Relaxed point defects in Ba2ZrO4 (I4/mmm)

Each is one defect in a periodic cell, named by the atoms that it adds and removes. Nearby atoms may have rearranged, and its site needn't be the most stable one. Unless it was free, the lattice is the bulk crystal's, which may come from another functional.

P in place of one O atom (Ba18O35PZr9, charge +2, atomic moments summing to 0.5 μB), loosely relaxed in r2SCAN:
63
Lattice="-6.2947 -6.2947 -6.7371 -6.2947 6.2947 -6.7371 6.2947 -6.2947 -6.7371" pbc="T T T"
P -6.295 -5.523 -18.11
O -4.194 -8.331 -15.619
O -4.075 -4.167 -15.552
Ba -2.126 -6.307 -15.466
Ba -10.412 -2.175 -15.473
Ba -6.296 -2.16 -15.489
Ba -2.179 -2.174 -15.472
Ba -6.295 -6.289 -15.259
O -4.19 -6.303 -13.474
O -6.295 -4.239 -13.454
Zr -4.182 -4.197 -13.454
O -2.083 -4.233 -13.469
O -8.397 -2.109 -13.459
O -4.193 -2.109 -13.459
O -6.295 -0.048 -13.475
O -2.094 -8.511 -13.447
Zr 0 -8.364 -13.387
O 0 -10.816 -12.724
Ba -2.101 -6.29 -11.481
Ba -6.295 -2.121 -11.462
Ba -2.138 -2.139 -11.53
O -0.001 -4.198 -11.408
O -4.116 -4.138 -11.363
O -8.405 0.025 -11.379
O -4.185 0.024 -11.379
O 0.001 -8.218 -11.345
O -6.293 -6.031 -8.974
O -2.092 -6.342 -8.86
O 2.091 -6.341 -8.86
O -2.101 -2.037 -8.882
O -6.295 2.057 -8.879
Ba -4.136 -4.171 -8.763
Ba -0.001 -4.234 -8.751
Ba 4.134 -4.171 -8.764
O -2.222 2.126 -8.814
O -6.295 -2.463 -8.722
Ba -4.171 -0.012 -8.729
O -6.295 4.167 -6.86
O -4.236 -6.32 -6.799
Zr -2.088 -6.315 -6.77
Zr 2.087 -6.315 -6.77
O 4.235 -6.319 -6.799
O -2.048 -4.204 -6.792
O 2.047 -4.204 -6.793
Zr -2.085 -2.098 -6.797
O 0 -2.116 -6.783
Zr 2.085 -2.098 -6.796
O -6.295 -0.07 -6.84
Zr -6.295 2.047 -6.777
O -4.201 -2.217 -6.711
O -2.105 -0.009 -6.737
O -4.213 2.062 -6.731
Zr -2.114 2.097 -6.716
Ba 0.001 -4.223 -4.792
Ba -0.001 -0.041 -4.788
Ba -4.155 4.155 -4.792
Ba -3.797 -4.04 -4.687
Ba 3.795 -4.04 -4.686
Ba -4.194 0.005 -4.744
O -2.024 -2.067 -4.649
O 2.023 -2.066 -4.649
O -2.179 2.155 -4.626
Zr -0.001 -0.151 -0.328

Ti in place of one Zr atom (Ba18O36TiZr8, charge +2), loosely relaxed in r2SCAN:
63
Lattice="-6.2947 -6.2947 -6.7371 -6.2947 6.2947 -6.7371 6.2947 -6.2947 -6.7371" pbc="T T T"
O -6.294 -6.265 -18.196
O -4.13 -4.166 -15.597
Ba -2.119 -6.291 -15.47
Ba -6.293 -2.128 -15.491
Ba -10.418 -2.151 -15.436
Ba -2.173 -2.149 -15.436
O -2.094 -8.438 -13.473
O -4.217 -6.299 -13.48
O -6.294 -4.243 -13.497
Zr -4.201 -4.204 -13.485
O -2.091 -4.204 -13.464
Zr 0.001 -4.204 -13.463
O -8.378 -2.115 -13.481
O -4.211 -2.114 -13.481
O -10.594 -0.076 -13.452
O -1.997 -0.075 -13.453
Zr -8.407 -0.02 -13.462
O -6.295 -0.02 -13.481
Zr -4.18 -0.019 -13.462
O 0.001 -6.316 -13.35
Ti 0.002 -0.171 -13.278
O 0 -8.798 -11.48
Ba -6.294 -6.26 -11.51
Ba -2.161 -6.283 -11.486
Ba -6.293 -2.103 -11.484
Ba -2.135 -2.144 -11.488
O -4.186 -4.241 -11.37
O 0.002 -4.064 -11.372
O -8.413 -0.04 -11.365
O -4.179 -0.042 -11.365
O -4.223 -8.307 -11.334
O -2.163 2.127 -8.86
O -2.13 -6.304 -8.842
O 2.125 -6.299 -8.843
O -2.05 -2.081 -8.831
O 2.05 -2.082 -8.831
O -6.293 -2.045 -8.841
O -6.297 2.06 -8.821
Ba -0.001 -4.203 -8.702
Ba -4.022 -4.123 -8.735
Ba 4.024 -4.123 -8.735
Ba -4.175 0.005 -8.733
Ba 0 -0.038 -8.718
O -6.294 -5.398 -8.346
O -6.294 -4.466 -7.138
Zr -6.294 -2.033 -6.785
O -6.295 4.275 -6.842
O -2.102 -4.208 -6.696
O 2.102 -4.207 -6.696
O -4.2 -2.144 -6.737
Zr -2.087 -2.099 -6.706
O 0.001 -2.099 -6.704
Zr 2.089 -2.098 -6.707
O -2.077 -0.005 -6.743
O -4.202 2.091 -6.727
Zr -2.092 2.091 -6.748
Ba -4.194 -4.232 -4.77
Ba 4.195 -4.234 -4.771
Ba -4.155 4.151 -4.751
Ba 0.003 -4.221 -4.743
Ba -4.13 0.009 -4.749
O -2.069 -2.014 -4.596
O -2.109 2.05 -4.633

Ti in place of one Zr atom (Ba18O36TiZr8, charge -2, atomic moments summing to 1.5 μB), loosely relaxed in r2SCAN:
63
Lattice="-6.2947 -6.2947 -6.7371 -6.2947 6.2947 -6.7371 6.2947 -6.2947 -6.7371" pbc="T T T"
O -8.366 -4.215 -15.594
O -4.22 -4.217 -15.594
Ba -2.092 -6.299 -15.458
Ba -6.293 -2.082 -15.453
Ba -2.035 -10.535 -15.433
Ba -2.032 -2.056 -15.429
O 0 -10.468 -13.473
O -2.103 -8.378 -13.475
O -4.198 -6.298 -13.473
Zr -8.392 -4.194 -13.475
O -6.294 -4.192 -13.475
Zr -4.194 -4.194 -13.475
O -2.102 -4.219 -13.476
O -8.394 -2.108 -13.476
O -4.194 -2.108 -13.474
O -10.487 -0.003 -13.475
Zr -8.421 -0.003 -13.474
O -6.294 -0.003 -13.474
Zr -4.165 -0.003 -13.474
Ba -2.041 -10.536 -11.516
Ba -2.086 -6.298 -11.491
Ba -6.294 -2.088 -11.498
Ba -2.036 -2.056 -11.521
O -8.372 -4.213 -11.356
O -4.22 -4.214 -11.355
O -8.396 -0.002 -11.352
O -4.192 -0.001 -11.352
O -0.001 -0.001 -11.375
O 0 -8.369 -11.347
O 0.001 -4.221 -11.347
O -2.105 -6.3 -8.86
O 2.109 -6.3 -8.86
O -6.291 -2.077 -8.866
O -2.071 -2.087 -8.858
O 2.076 -2.089 -8.857
O -6.294 2.067 -8.867
Ba -4.26 -4.244 -8.692
Ba 0.001 -4.218 -8.715
Ba -4.201 -0.001 -8.721
Ba 0.002 -0.003 -8.735
Ba -4.256 4.234 -8.696
O 4.194 -6.296 -6.738
O -2.099 -4.192 -6.738
O 2.102 -4.192 -6.74
Zr -6.293 -2.129 -6.738
O -4.189 -2.083 -6.738
Zr -2.097 -2.106 -6.738
O 0.002 -2.109 -6.738
Zr 2.1 -2.106 -6.739
O -6.293 -0.003 -6.74
O -2.094 -0.002 -6.738
Zr -6.294 2.123 -6.739
O -4.19 2.076 -6.738
O -6.292 4.168 -6.736
Ti -6.294 6.292 -6.735
Ba -4.257 -4.247 -4.782
Ba 0.004 -4.213 -4.761
Ba -4.205 -0.003 -4.754
Ba -4.251 4.239 -4.779
Ba 0.001 -0.004 -4.743
O -2.073 -2.082 -4.618
O 2.076 -2.084 -4.619
O 0.002 -0.004 -2.101

Ti in place of one Zr atom (Ba18O36TiZr8, charge -1, atomic moments summing to 0.9 μB), loosely relaxed in r2SCAN:
63
Lattice="-6.2947 -6.2947 -6.7371 -6.2947 6.2947 -6.7371 6.2947 -6.2947 -6.7371" pbc="T T T"
O -4.215 -4.221 -15.591
Ba -2.095 -6.302 -15.438
Ba -6.291 -2.102 -15.443
Ba -2.045 -2.054 -15.418
O -2.101 -8.39 -13.467
O -4.198 -6.301 -13.473
O 0.003 -6.3 -13.464
O -6.292 -4.211 -13.473
Zr -4.194 -4.201 -13.471
O -2.101 -4.212 -13.468
Zr 0.003 -4.171 -13.467
O -8.389 -2.113 -13.468
O -4.195 -2.114 -13.466
O -10.498 -0.004 -13.473
Zr -8.421 -0.006 -13.467
O -6.294 -0.006 -13.463
Zr -4.166 -0.006 -13.471
O -2.089 -0.004 -13.473
Ba -2.094 -6.299 -11.498
Ba -6.291 -2.105 -11.489
Ba -10.541 -2.046 -11.525
Ba -2.043 -2.05 -11.526
O -4.222 -4.229 -11.353
O -4.194 -0.002 -11.351
O -0.001 -0.007 -11.445
O 0.003 -8.4 -11.349
O 0.001 -4.2 -11.347
O -8.389 -0.006 -11.348
O 2.098 -6.305 -8.852
O -6.293 -2.103 -8.852
O -2.07 -2.089 -8.855
O 2.079 -2.087 -8.855
O -6.291 2.085 -8.851
O -2.076 2.074 -8.856
O -2.093 -6.3 -8.85
Ba 4.248 -4.252 -8.685
Ba -4.245 -4.248 -8.681
Ba 0.006 -4.207 -8.707
Ba -4.195 -0.01 -8.701
Ba 0.004 -0.004 -8.729
Ba -4.245 4.241 -8.679
O -6.293 -4.202 -6.736
O -2.094 -4.193 -6.73
O 2.101 -4.193 -6.731
Zr -6.291 -2.133 -6.733
O -4.188 -2.094 -6.728
Zr -2.094 -2.105 -6.735
O 0.003 -2.096 -6.739
Zr 2.1 -2.105 -6.735
O -2.09 -0.005 -6.737
O -4.189 2.082 -6.731
Zr -2.095 2.094 -6.736
O -6.293 4.194 -6.735
Ba -4.249 -4.262 -4.787
Ba 4.257 -4.258 -4.786
Ba 0.003 -4.199 -4.753
Ba -4.194 -0.003 -4.759
Ba 0.003 -0.009 -4.735
O -2.072 -2.079 -4.617
O 2.075 -2.082 -4.616
O -2.069 2.07 -4.618
O 0.003 -0.006 -2.022
Ti 0.002 -0.003 -0.006

Ti in place of one Zr atom (Ba48O96TiZr23), relaxed in r2SCAN:
168
Lattice="-12.5893 8.3929 0 -12.5893 -8.3929 0 0 8.3929 13.4742" pbc="T T T"
Ti -12.589 -8.389 0.002
O -12.589 -6.372 0
Zr -16.784 -4.197 -0.001
O -14.683 -4.211 0
Zr -12.589 -4.227 0
O -10.495 -4.211 0
Zr -8.394 -4.197 -0.001
O -6.295 -4.196 -0.001
O -21 -2.094 0
O -16.787 -2.098 -0.001
O -12.589 -2.116 -0.001
O -8.392 -2.098 -0.001
O -4.179 -2.094 0
O -23.159 0.001 -0.001
Zr -21.019 0 0
O -18.909 0 0
Zr -16.797 0 -0.001
O -14.691 0 0
Zr -12.589 0 -0.001
O -10.487 0 -0.001
Zr -8.382 0 -0.001
O -6.269 0 0
Zr -4.16 0 0
O -2.02 0 0
O -21 2.095 0
O -16.787 2.098 -0.001
O -12.589 2.115 0
O -8.392 2.098 -0.001
O -4.178 2.095 0
Zr -16.784 4.198 -0.001
O -14.683 4.211 0
Zr -12.589 4.229 -0.001
O -10.495 4.211 0
Zr -8.394 4.198 -0.001
O -6.294 4.197 -0.001
O -12.589 6.369 0
Ba -18.893 -2.099 1.979
Ba -14.688 -2.102 1.979
Ba -10.489 -2.102 1.979
Ba -6.285 -2.099 1.979
Ba -23.111 2.069 1.963
Ba -18.892 2.099 1.979
Ba -14.688 2.103 1.979
Ba -10.491 2.103 1.979
Ba -6.286 2.099 1.979
Ba -2.067 2.068 1.962
Ba -14.655 6.325 1.962
Ba -10.523 6.325 1.962
O -12.589 8.393 1.988
O -16.786 -4.194 2.11
O -12.589 -4.219 2.107
O -8.393 -4.195 2.111
O -21.01 0 2.108
O -16.795 0 2.112
O -12.589 -0.001 2.109
O -8.384 0 2.112
O -4.17 0.001 2.108
O -16.786 4.194 2.111
O -12.589 4.218 2.108
O -8.393 4.195 2.11
O -14.683 -2.095 4.622
O -10.495 -2.095 4.622
O -23.094 2.088 4.619
O -18.883 2.096 4.621
O -14.683 2.096 4.622
O -10.495 2.096 4.622
O -6.296 2.096 4.622
O -2.083 2.088 4.619
O -18.885 6.297 4.622
O -14.674 6.305 4.619
O -10.504 6.305 4.619
O -6.293 6.297 4.622
Ba -12.589 -4.196 4.75
Ba -20.987 4.195 4.748
Ba -16.781 4.198 4.748
Ba -12.59 4.198 4.75
Ba -8.397 4.199 4.748
Ba -4.192 4.195 4.748
Ba -12.589 8.391 4.735
Ba -16.783 0.001 4.752
Ba -12.59 0.001 4.75
Ba -8.396 0.001 4.752
Ba -16.781 8.393 4.75
Ba -8.398 8.393 4.75
Zr -14.686 -2.097 6.739
O -12.589 -2.094 6.739
Zr -10.493 -2.097 6.739
O -14.682 0 6.74
O -10.497 0 6.74
O -6.295 0 6.736
O -20.984 2.097 6.733
Zr -18.884 2.1 6.737
O -16.784 2.098 6.74
Zr -14.686 2.097 6.739
O -12.589 2.095 6.74
Zr -10.493 2.097 6.739
O -8.395 2.098 6.74
Zr -6.295 2.1 6.737
O -4.194 2.097 6.733
O -23.084 4.197 6.736
O -18.884 4.197 6.736
O -14.684 4.197 6.737
O -10.495 4.197 6.736
O -6.295 4.197 6.736
O -2.094 4.197 6.736
O -20.984 6.296 6.74
Zr -18.884 6.293 6.737
O -16.784 6.296 6.733
Zr -14.686 6.296 6.735
O -12.589 6.299 6.734
Zr -10.493 6.296 6.734
O -8.395 6.296 6.733
Zr -6.294 6.293 6.737
O -4.194 6.296 6.74
O -14.681 8.393 6.733
O -10.497 8.393 6.733
O -6.295 8.393 6.736
Zr -14.686 10.491 6.735
O -12.589 10.487 6.733
Zr -10.493 10.491 6.735
Ba -16.78 0 8.722
Ba -12.589 0 8.737
Ba -8.398 0 8.723
Ba -20.987 4.198 8.725
Ba -16.781 4.195 8.725
Ba -12.589 4.195 8.723
Ba -8.397 4.195 8.725
Ba -4.191 4.198 8.725
Ba -16.782 8.393 8.721
Ba -12.589 8.393 8.724
Ba -8.395 8.393 8.721
Ba -12.589 12.59 8.723
O -18.885 2.096 8.852
O -14.675 2.089 8.854
O -10.504 2.088 8.854
O -6.293 2.096 8.852
O -23.094 6.305 8.854
O -18.883 6.297 8.852
O -14.683 6.298 8.851
O -10.496 6.298 8.851
O -6.296 6.297 8.852
O -2.085 6.305 8.854
O -14.683 10.488 8.851
O -10.495 10.488 8.851
O -16.786 4.199 11.363
O -12.589 4.173 11.366
O -8.392 4.2 11.363
O -21.008 8.394 11.366
O -16.795 8.393 11.361
O -12.589 8.392 11.364
O -8.383 8.393 11.361
O -4.169 8.394 11.366
O -16.787 12.587 11.363
O -12.589 12.611 11.365
O -8.391 12.587 11.363
O -12.589 0 11.48
Ba -14.654 2.066 11.511
Ba -10.524 2.067 11.511
Ba -23.114 6.327 11.512
Ba -18.894 6.294 11.494
Ba -14.689 6.291 11.494
Ba -10.49 6.29 11.494
Ba -6.285 6.294 11.494
Ba -2.064 6.328 11.512
Ba -18.893 10.492 11.494
Ba -14.688 10.496 11.495
Ba -10.491 10.496 11.495
Ba -6.285 10.492 11.494

La in place of one Zr atom (Ba18LaO36Zr8, charge -1), loosely relaxed in r2SCAN:
63
Lattice="-6.2947 -6.2947 -6.7371 -6.2947 6.2947 -6.7371 6.2947 -6.2947 -6.7371" pbc="T T T"
La -6.295 -6.288 -20.2
O -6.293 -6.13 -17.841
O -4.143 -4.148 -15.58
Ba -2.07 -10.496 -15.461
Ba -2.092 -6.298 -15.457
Ba -10.452 -2.129 -15.448
Ba -6.294 -2.083 -15.44
Ba -2.139 -2.131 -15.447
O -0.003 -10.323 -13.47
O -2.106 -8.359 -13.458
Zr 0 -8.34 -13.464
O -4.198 -6.306 -13.469
O -6.295 -4.258 -13.451
Zr -8.39 -4.198 -13.469
Zr -4.2 -4.198 -13.469
O -2.107 -4.235 -13.468
O -8.32 -2.126 -13.465
O -4.271 -2.126 -13.465
O -10.331 -0.183 -13.52
O -2.258 -0.187 -13.52
Zr -8.354 0.008 -13.462
Zr -4.235 0.008 -13.461
O 0.001 -6.288 -13.386
O -6.294 -0.049 -13.444
Ba -2.067 -10.489 -11.466
Ba -2.104 -6.293 -11.486
Ba -10.46 -2.127 -11.485
Ba -6.295 -2.1 -11.49
Ba -2.127 -2.127 -11.486
O -4.121 -4.148 -11.351
O -4.187 -8.4 -11.35
O 0.001 -8.371 -11.325
O 0 -4.122 -11.349
O -8.361 0.006 -11.343
O -4.227 0.005 -11.342
O -6.293 -6.035 -9.103
O -2.005 -6.278 -8.864
O 2.006 -6.278 -8.863
O -6.292 -1.998 -8.855
O -6.296 1.944 -8.873
O -2.113 -2.118 -8.843
O 2.116 -2.119 -8.843
O -2.149 2.147 -8.842
Ba -4.226 -4.203 -8.724
Ba 0 -4.199 -8.727
Ba -4.203 -0.002 -8.72
Ba -0.001 -0.036 -8.64
O -6.292 4.037 -6.909
O -2.119 -4.203 -6.72
O 2.122 -4.203 -6.721
O 0.001 -2.158 -6.736
O -4.188 -2.067 -6.721
Zr -2.108 -2.112 -6.731
Zr 2.109 -2.112 -6.731
O -2.096 -0.012 -6.732
Zr -6.294 2.059 -6.74
O -4.187 2.059 -6.73
Ba 0 -0.038 -4.813
Ba -4.227 -4.195 -4.73
Ba 0.002 -4.207 -4.736
Ba -4.188 0.001 -4.748
O -2.105 -2.106 -4.612
O -2.171 2.144 -4.614

La in place of one Zr atom (Ba18LaO36Zr8, charge +1), loosely relaxed in r2SCAN:
63
Lattice="-6.2947 -6.2947 -6.7371 -6.2947 6.2947 -6.7371 6.2947 -6.2947 -6.7371" pbc="T T T"
La -6.294 -6.281 -20.072
O -6.298 -6.214 -17.847
O -8.436 -4.132 -15.554
O -4.154 -4.134 -15.555
Ba -2.132 -6.3 -15.458
Ba -6.294 -2.117 -15.463
Ba -10.371 -2.193 -15.405
Ba -2.219 -2.195 -15.405
O -2.099 -8.494 -13.501
O -2.095 -4.264 -13.465
O -4.199 -6.315 -13.413
O -6.294 -4.282 -13.378
Zr -4.192 -4.22 -13.444
O -8.37 -2.135 -13.436
O -4.218 -2.135 -13.436
Zr -8.35 -0.034 -13.42
Zr -4.238 -0.034 -13.42
O -6.294 -0.081 -13.318
O 0 -6.378 -13.247
O 0 -8.869 -11.535
Ba -2.103 -6.332 -11.491
Ba -2.093 -2.148 -11.466
Ba -6.293 -6.236 -11.438
O -4.088 -4.206 -11.353
O 0 -4.062 -11.363
Ba -6.293 -2.169 -11.423
O -4.147 -8.357 -11.289
O -8.537 -0.049 -11.345
O -4.051 -0.049 -11.345
O -1.883 -6.312 -8.859
O 1.883 -6.313 -8.86
O -6.295 -5.064 -8.921
O -6.294 -1.664 -8.887
Ba -3.839 -4.161 -8.764
Ba 3.839 -4.162 -8.764
O -2.004 -2.102 -8.795
O 2.006 -2.102 -8.795
O -6.296 1.862 -8.836
Ba 0.001 -4.234 -8.69
Ba -4.163 -0.005 -8.721
Ba 0 -0.038 -8.612
O -6.295 -4.176 -7.701
O -4.064 -6.303 -7.024
O 4.065 -6.303 -7.026
O -6.294 4.077 -7.001
Zr -6.294 -2.066 -6.867
O -4.194 -2.2 -6.764
O -2.007 -4.209 -6.651
O 2.009 -4.209 -6.651
Zr -2.076 -2.107 -6.676
Zr 2.078 -2.107 -6.676
O -2.093 -0.02 -6.675
Zr -6.294 2.048 -6.743
O -4.199 2.031 -6.728
Zr -2.102 2.074 -6.707
O 0.001 -2.066 -6.572
Ba -4.19 -0.038 -4.753
Ba -4.139 -4.201 -4.688
Ba 0.001 -4.22 -4.71
Ba 4.141 -4.201 -4.687
Ba -4.199 4.146 -4.729
O -2.146 -2.064 -4.551
O -2.206 2.089 -4.616

La in place of one Zr atom (Ba18LaO36Zr8, charge +3), loosely relaxed in r2SCAN:
63
Lattice="-6.2947 -6.2947 -6.7371 -6.2947 6.2947 -6.7371 6.2947 -6.2947 -6.7371" pbc="T T T"
Ba -2.107 -6.342 -15.477
O -4.204 -4.217 -15.544
Ba -6.342 -2.1 -15.47
Ba -6.263 -6.268 -15.414
Ba -2.135 -2.13 -15.447
O -2.017 -8.675 -13.474
Zr -4.161 -8.424 -13.473
O -0.09 -6.437 -13.471
O -4.094 -6.323 -13.473
Zr -0.019 -4.319 -13.474
Zr -4.194 -4.2 -13.474
O -2.103 -4.19 -13.475
O -6.318 -4.1 -13.475
O -4.189 -2.106 -13.475
O -8.653 -2.025 -13.473
O -6.43 -0.078 -13.47
La -0.116 -0.131 -13.474
Zr -4.303 -0.023 -13.474
Ba -6.261 -6.268 -11.535
Ba -2.104 -6.343 -11.47
Ba -6.341 -2.104 -11.478
Ba -2.13 -2.131 -11.501
O -0.008 -8.63 -11.402
O -0.035 -4.356 -11.36
O -4.201 -4.215 -11.403
O -8.654 -0.011 -11.409
O -4.329 -0.046 -11.363
O -0.108 -0.111 -11.197
Ba -3.991 -3.981 -8.895
O -2.036 -2.049 -8.862
O -2.359 -6.304 -8.8
O 1.958 -6.338 -8.848
Ba 4.135 -4.225 -8.765
O -6.302 -2.331 -8.808
O 2.176 -2.182 -8.84
O -6.331 1.936 -8.849
O -2.19 2.179 -8.84
Ba -4.21 4.121 -8.766
Ba 0.022 -4.161 -8.731
Ba -4.16 0.021 -8.738
Zr -2.105 -6.195 -6.736
O 3.989 -6.113 -6.74
O -4.321 -5.356 -6.737
O -5.405 -4.304 -6.736
O 1.921 -4.209 -6.737
O -1.895 -4.115 -6.735
Zr -6.195 -2.107 -6.735
Zr -2.025 -2.033 -6.736
O 0.068 -1.984 -6.737
O -4.113 -1.897 -6.737
O -1.986 0.062 -6.738
O -4.21 1.916 -6.736
Zr -2.121 2.122 -6.738
O -6.139 3.973 -6.736
Ba 0.025 -4.163 -4.742
Ba 4.135 -4.229 -4.71
Ba -4.159 0.017 -4.735
Ba -4.211 4.123 -4.706
Ba -3.989 -3.984 -4.578
O 2.178 -2.181 -4.633
O -2.034 -2.046 -4.61
O -2.19 2.178 -4.635
O -0.106 -0.115 -2.277

La in place of one Zr atom (Ba18LaO36Zr8, atomic moments summing to 0.9 μB), relaxed in r2SCAN:
63
Lattice="-6.2947 -6.2947 -6.7371 -6.2947 6.2947 -6.7371 6.2947 -6.2947 -6.7371" pbc="T T T"
La -6.295 -6.287 -20.181
O -8.403 -4.182 -15.584
O -4.184 -4.183 -15.583
Ba -2.095 -6.293 -15.461
Ba -6.294 -2.082 -15.455
Ba -10.44 -2.139 -15.441
Ba -2.149 -2.142 -15.442
O -2.112 -8.358 -13.463
Zr 0 -8.343 -13.47
O -4.226 -6.3 -13.462
Zr -8.389 -4.197 -13.467
O -6.295 -4.249 -13.454
Zr -4.2 -4.198 -13.467
O -2.114 -4.233 -13.466
Zr 0 -4.237 -13.472
O -8.346 -2.12 -13.461
O -4.242 -2.12 -13.46
Zr -8.35 0.004 -13.461
Zr -4.239 0.003 -13.46
O 0.001 -6.292 -13.397
O -6.294 -0.024 -13.427
Ba -2.137 -10.434 -11.477
Ba -2.101 -6.293 -11.475
Ba -6.294 -2.104 -11.475
Ba -2.141 -2.149 -11.489
O -0.001 -8.408 -11.342
O -4.179 -4.184 -11.344
O -0.002 -4.163 -11.348
O -8.399 0.011 -11.347
O -4.182 0.009 -11.347
O 0.005 -0.006 -11.165
O -6.291 -6.26 -9.029
O -2.002 -6.281 -8.861
O 1.997 -6.283 -8.862
O -6.292 -2 -8.857
O -6.294 1.985 -8.861
O -2.112 -2.119 -8.847
O 2.115 -2.12 -8.847
Ba -4.15 -4.16 -8.711
Ba 0.001 -4.211 -8.727
Ba 4.151 -4.16 -8.711
Ba -4.198 0.002 -8.724
Ba -0.001 -0.003 -8.645
O -4.05 -6.37 -6.821
O 4.05 -6.37 -6.837
O -6.295 -4.047 -6.786
O -6.295 4.052 -6.828
O -2.086 -4.187 -6.725
O 2.088 -4.188 -6.723
O -4.182 -2.065 -6.726
Zr -2.099 -2.099 -6.734
O 0.001 -2.08 -6.725
Zr 2.1 -2.099 -6.735
O -2.069 -0.005 -6.726
O -4.181 2.063 -6.729
Ba 0.001 -0.009 -4.81
Ba -4.155 4.149 -4.753
Ba 0 -4.195 -4.733
Ba -4.157 -4.143 -4.741
Ba -4.193 0.002 -4.737
O -2.112 -2.118 -4.61
O 2.114 -2.119 -4.61
O -2.115 2.109 -4.608

La in place of one Zr atom (Ba18LaO36Zr8, charge +2, atomic moments summing to 0.9 μB), loosely relaxed in r2SCAN:
63
Lattice="-6.2947 -6.2947 -6.7371 -6.2947 6.2947 -6.7371 6.2947 -6.2947 -6.7371" pbc="T T T"
Ba -2.119 -6.339 -15.478
O -4.216 -4.224 -15.55
Ba -2.148 -2.153 -15.451
Ba -6.334 -2.122 -15.473
Ba -6.257 -6.265 -15.411
O -2.023 -8.654 -13.474
Zr -4.16 -8.427 -13.474
O -0.088 -6.431 -13.472
O -4.105 -6.322 -13.474
Zr -0.011 -4.312 -13.474
Zr -8.42 -4.167 -13.474
Zr -4.192 -4.2 -13.474
O -2.104 -4.187 -13.474
O -6.316 -4.112 -13.474
O -4.183 -2.108 -13.474
O -8.636 -2.028 -13.474
O -6.426 -0.077 -13.471
La -0.111 -0.128 -13.474
Zr -4.298 -0.016 -13.474
Ba -6.257 -6.265 -11.537
Ba -2.118 -6.339 -11.469
Ba -2.147 -2.154 -11.496
Ba -6.332 -2.123 -11.475
O 0.002 -8.628 -11.401
O -0.055 -4.35 -11.36
O -4.215 -4.222 -11.398
O -4.336 -0.063 -11.363
O -8.656 -0.001 -11.409
O -0.109 -0.111 -11.229
Ba -3.982 -3.973 -8.891
O -2.035 -2.05 -8.866
O -6.351 1.941 -8.85
O 1.954 -6.358 -8.848
O -2.359 -6.295 -8.8
Ba 4.108 -4.191 -8.769
O -6.291 -2.334 -8.809
O 2.157 -2.17 -8.845
O -2.168 2.157 -8.845
Ba -4.184 4.095 -8.77
Ba 0.028 -4.155 -8.735
Ba -4.154 0.023 -8.737
Zr -2.1 -6.205 -6.736
O 4.004 -6.111 -6.739
O -4.325 -5.363 -6.737
O -5.409 -4.307 -6.736
O 1.93 -4.21 -6.737
O -1.898 -4.117 -6.735
Zr -6.204 -2.102 -6.736
Zr -2.026 -2.033 -6.736
O 0.064 -1.976 -6.737
O -4.114 -1.896 -6.736
O -1.978 0.059 -6.738
O -4.209 1.927 -6.737
O -6.14 3.989 -6.737
Ba 0.029 -4.154 -4.738
Ba 4.107 -4.192 -4.704
Ba -4.153 0.023 -4.736
Ba -4.184 4.096 -4.703
Ba -3.981 -3.973 -4.582
O 2.157 -2.168 -4.628
O -2.035 -2.046 -4.607
O -2.167 2.157 -4.63
O -0.105 -0.116 -2.244

Rh in place of one Zr atom (Ba18O36RhZr8, charge -1), loosely relaxed in r2SCAN:
63
Lattice="-6.2947 -6.2947 -6.7371 -6.2947 6.2947 -6.7371 6.2947 -6.2947 -6.7371" pbc="T T T"
O -4.219 -4.222 -15.591
Ba -2.093 -6.297 -15.451
Ba -6.294 -2.1 -15.451
Ba -10.557 -2.03 -15.426
Ba -2.031 -2.033 -15.428
O -2.096 -8.394 -13.475
O -4.186 -6.298 -13.475
O -6.294 -4.188 -13.474
Zr -4.192 -4.195 -13.474
O -2.096 -4.201 -13.475
O -8.399 -2.1 -13.477
O -4.188 -2.1 -13.472
O -10.509 -0.002 -13.475
O -6.294 -0.003 -13.475
Zr -4.168 -0.003 -13.475
O -2.08 -0.003 -13.473
Ba -2.027 -10.559 -11.523
Ba -2.097 -6.298 -11.499
Ba -6.296 -2.098 -11.498
Ba -2.023 -2.037 -11.522
O 0.002 -8.386 -11.357
O -8.37 -4.216 -11.358
O -4.221 -4.221 -11.358
O -0.001 -4.209 -11.358
O -8.391 -0.005 -11.359
O -4.197 -0.001 -11.358
O 0 -0.002 -11.348
O -2.091 -6.297 -8.855
O 2.096 -6.3 -8.855
O -6.291 -2.099 -8.855
O -2.072 -2.078 -8.854
O 2.076 -2.078 -8.854
O -6.293 2.088 -8.855
O -2.075 2.072 -8.854
Ba -4.262 -4.267 -8.689
Ba 4.264 -4.267 -8.69
Ba 0.001 -4.2 -8.715
Ba -4.199 -0.004 -8.713
Ba 0.001 -0.003 -8.716
Zr -2.126 -6.297 -6.739
O -6.293 -4.211 -6.737
O -2.102 -4.2 -6.737
O 2.106 -4.2 -6.739
Zr -6.293 -2.127 -6.736
O -4.196 -2.1 -6.738
Zr -2.099 -2.105 -6.738
O 0.002 -2.114 -6.738
Zr 2.103 -2.106 -6.738
O -6.293 -0.003 -6.736
O -2.105 -0.002 -6.738
Zr -6.293 2.123 -6.739
O -4.197 2.092 -6.739
Zr -2.1 2.1 -6.738
O -6.293 4.206 -6.74
Ba -4.263 -4.266 -4.786
Ba 0.002 -4.206 -4.761
Ba -4.192 -0.004 -4.762
Ba 0.002 -0.003 -4.76
Ba -4.262 4.258 -4.787
O -2.07 -2.078 -4.621
O 2.072 -2.079 -4.621
O 0.002 -0.002 -2.13
Rh 0 -0.002 -0.002
